Relaxed point defects in Cu2HgSiS4 (Pmn21)

Each is one defect in a periodic cell, named by the atoms that it adds and removes. Nearby atoms may have rearranged, and its site needn't be the most stable one. Unless it was free, the lattice is the bulk crystal's, which may come from another functional.

Au in place of one Cu atom (AuCu39Hg20S80Si20), relaxed in r2SCAN:
160
Lattice="15.219 0 0 7.6095 -6.4474 -12.533 7.6095 12.8949 -6.2665" pbc="T T T"
S 21.137 5.394 -17.952
S 24.527 5.409 -17.95
S 16.908 5.364 -17.913
S 28.75 5.404 -17.944
Hg 15.218 2.249 -15.718
Hg 22.825 2.248 -15.71
Cu 13.295 5.332 -15.663
Cu 17.141 5.289 -15.651
Cu 24.732 5.332 -15.671
Cu 20.924 5.355 -15.669
Si 19.027 2.048 -15.646
Si 26.633 2.048 -15.64
S 19.047 4.135 -15.115
S 26.624 4.137 -15.121
S 13.109 1.026 -14.821
S 17.329 1.025 -14.831
S 20.719 1.02 -14.83
S 24.937 1.02 -14.827
S 13.097 7.473 -14.808
S 17.344 7.464 -14.837
S 20.735 7.481 -14.766
S 24.933 7.473 -14.813
S 15.208 -1.853 -14.642
S 22.82 -1.836 -14.627
S 15.209 4.593 -14.64
S 22.826 4.593 -14.641
Au 9.585 -4.938 -12.66
Cu 13.445 -5.384 -12.571
Cu 17.123 -5.353 -12.55
Cu 20.876 -5.369 -12.561
Hg 11.337 -2.247 -12.605
Hg 18.997 -2.239 -12.565
Cu 9.506 1.125 -12.551
Cu 17.109 1.123 -12.557
Cu 20.926 1.163 -12.559
Hg 11.408 4.198 -12.578
Hg 19.026 4.213 -12.575
Cu 17.108 7.566 -12.566
Si 15.202 -2.046 -12.505
Si 22.771 -2.006 -12.488
Cu 13.33 1.115 -12.543
Si 15.211 4.394 -12.509
Si 22.83 4.402 -12.507
Cu 13.337 7.584 -12.53
Cu 20.941 7.586 -12.5
Cu 24.723 7.579 -12.535
S 15.261 -4.134 -11.984
S 15.218 2.308 -11.988
S 22.831 2.315 -11.991
S 15.229 8.767 -11.984
S 22.837 8.766 -11.976
S 22.657 -4.065 -11.914
S 9.271 -1.01 -11.674
S 13.494 -1.041 -11.703
S 16.894 -1.011 -11.688
S 21.09 -0.964 -11.691
S 13.518 5.425 -11.698
S 16.907 5.426 -11.702
S 21.138 5.425 -11.686
S 24.525 5.429 -11.693
S 19.005 -4.586 -11.502
S 11.416 1.853 -11.51
S 19.01 1.869 -11.514
S 11.419 8.306 -11.505
S 19.012 8.305 -11.507
S 11.63 -4.563 -11.433
Si 19.015 -4.395 -9.367
Hg 7.622 -4.201 -9.37
Hg 15.217 -4.204 -9.444
Cu 9.5 -1.124 -9.404
Cu 13.292 -1.115 -9.425
Cu 17.109 -1.12 -9.413
Cu 20.901 -1.11 -9.415
Si 11.411 2.05 -9.375
Si 19.018 2.058 -9.379
Hg 7.608 2.248 -9.448
Hg 15.213 2.249 -9.447
Cu 9.517 5.315 -9.419
Cu 13.308 5.319 -9.426
Cu 17.124 5.321 -9.432
Cu 20.924 5.322 -9.414
Si 11.416 8.493 -9.37
Si 19.018 8.496 -9.372
Hg 15.219 8.693 -9.439
Hg 22.833 8.712 -9.432
Si 11.446 -4.377 -9.323
S 19.011 -2.305 -8.859
S 11.414 4.139 -8.859
S 19.021 4.148 -8.868
S 11.403 -2.289 -8.821
S 11.42 10.578 -8.846
S 19.007 10.583 -8.847
S 9.716 1.026 -8.555
S 13.104 1.026 -8.556
S 17.325 1.028 -8.561
S 20.715 1.036 -8.56
S 9.72 7.464 -8.563
S 13.111 7.463 -8.56
S 17.328 7.462 -8.562
S 20.719 7.471 -8.566
S 15.197 -1.854 -8.382
S 7.588 -1.835 -8.367
S 7.609 4.592 -8.378
S 15.217 4.6 -8.389
S 15.203 11.037 -8.37
S 22.833 11.05 -8.36
Hg 19.03 -2.252 -6.316
Hg 11.409 -2.237 -6.283
Cu 5.741 1.132 -6.283
Cu 9.511 1.13 -6.276
Cu 13.322 1.125 -6.275
Cu 17.123 1.133 -6.282
Hg 11.407 4.203 -6.316
Hg 19.022 4.231 -6.33
Si 15.215 4.399 -6.257
Cu 9.521 7.564 -6.287
Cu 13.347 7.567 -6.287
Cu 17.133 7.563 -6.29
Cu 20.941 7.56 -6.295
Hg 19.031 10.641 -6.301
Hg 11.377 10.652 -6.301
Si 7.604 -2.038 -6.233
Si 15.214 -2.047 -6.247
Si 7.613 4.397 -6.243
Si 7.623 10.818 -6.221
Si 15.223 10.827 -6.236
S 7.622 2.311 -5.72
S 15.223 2.311 -5.745
S 7.607 8.724 -5.727
S 15.24 8.742 -5.721
S 16.917 -1.024 -5.45
S 5.908 -1.018 -5.418
S 9.295 -1.012 -5.411
S 13.528 -1.022 -5.41
S 5.919 5.422 -5.429
S 9.305 5.424 -5.423
S 13.522 5.418 -5.431
S 16.906 5.423 -5.43
S 19.054 1.877 -5.292
S 11.417 1.859 -5.239
S 11.432 8.293 -5.246
S 19.035 8.295 -5.243
Cu 17.136 -1.183 -3.182
Si 3.812 2.063 -3.161
Hg 7.599 2.251 -3.176
Hg 15.125 2.305 -3.208
Cu 5.7 5.332 -3.157
Cu 13.303 5.314 -3.155
Cu 17.119 5.322 -3.155
Cu 5.687 -1.114 -3.141
Cu 9.498 -1.126 -3.133
Cu 13.298 -1.142 -3.128
Si 11.398 2.05 -3.105
Cu 9.507 5.318 -3.147
S 3.805 4.145 -2.615
S 11.406 4.136 -2.58
S 2.077 1.021 -2.487
S 5.485 1.028 -2.3
S 9.707 1.021 -2.29
S 13.093 1.012 -2.291
